Relaxed structures: Al0.125Ga0.875As0.5625Sb0.4375/In0.4375Al0.5625As on InP(001)

Each layer is strained to the substrate's lattice, and an alloy is one quasirandom cell.

A superlattice of the two layers (Al18As39Ga20In10Sb9), relaxed in r2SCAN:
96
Lattice="8.3226 0 0 0 8.3226 0 0 0 34.8788" pbc="T T T"
Al 0.075 8.291 0.685
Ga 8.311 4.202 0.772
Ga 4.098 8.312 0.787
Ga 4.177 4.173 0.851
As 2.057 4.173 2.163
As 6.271 4.198 2.239
As 2.051 8.308 2.156
Sb 6.273 8.293 2.245
Ga 2.009 2.083 3.513
Ga 2.069 6.235 3.576
Ga 6.345 2.176 3.656
Al 6.25 6.143 3.763
As 0.068 2.097 5.035
As 0.06 6.224 5.043
As 4.099 6.221 5.041
Sb 4.123 2.097 5.075
Ga 0.111 4.164 6.433
Ga 0.093 8.318 6.413
Ga 4.041 4.275 6.543
Ga 4.058 8.205 6.517
As 2.039 4.196 7.948
As 2.041 8.29 7.944
Sb 6.272 4.2 7.957
Sb 6.273 8.282 7.957
Ga 2.07 2.098 9.277
Ga 1.983 6.225 9.388
Ga 6.244 2.08 9.473
Ga 6.37 6.241 9.589
Sb 4.097 2.098 10.943
Sb 0.061 2.093 10.961
As 0.075 6.221 10.975
Sb 4.119 6.229 10.951
Al 0.13 8.206 12.42
Ga 4.031 0.003 12.489
Ga 0.038 4.255 12.492
Ga 4.136 4.164 12.561
As 2.073 4.188 13.947
As 6.258 4.196 13.892
Sb 6.248 8.301 13.879
As 2.061 8.287 13.952
Ga 2.015 2.082 15.287
Ga 6.318 2.174 15.314
Ga 2.115 6.231 15.384
Al 6.207 6.15 15.407
As 0.009 2.099 16.705
As 8.315 6.222 16.675
Sb 4.158 2.087 16.835
As 4.17 6.228 16.846
In 8.32 4.18 18.294
Al 4.155 4.265 18.336
Al 4.178 8.212 18.34
In 8.292 8.302 18.257
As 2.152 8.214 19.746
As 6.139 4.174 19.8
As 2.173 4.267 19.76
As 6.158 8.308 19.829
In 2.129 2.084 21.216
Al 6.189 2.097 21.178
Al 2.106 6.235 21.207
Al 6.212 6.225 21.195
As 8.315 6.148 22.515
As 8.203 2.176 22.597
As 4.165 6.245 22.615
As 4.284 2.077 22.733
Al 4.188 4.194 24.029
Al 8.283 4.19 24.026
Al 4.193 8.29 24.036
In 8.278 8.297 24.044
As 2.086 4.161 25.334
As 2.189 0.005 25.43
As 6.222 4.272 25.45
As 6.118 8.218 25.547
In 2.147 2.109 26.982
In 6.184 2.105 26.977
In 2.142 6.219 26.976
Al 6.189 6.224 26.972
As 8.215 6.243 28.335
As 0.001 2.08 28.46
As 4.283 6.225 28.552
As 4.17 2.093 28.671
Al 4.204 4.192 29.988
In 8.269 4.203 29.965
Al 4.197 8.289 29.976
In 8.285 8.281 29.973
As 2.173 4.285 31.355
As 2.182 8.208 31.392
As 6.137 0.001 31.518
As 6.138 4.164 31.526
In 2.111 2.109 32.817
Al 2.128 6.222 32.845
Al 6.208 2.083 32.893
Al 6.2 6.244 32.883
As 0.016 6.229 34.177
As 8.248 2.099 34.288
As 4.15 6.227 34.294
As 4.232 2.096 34.363
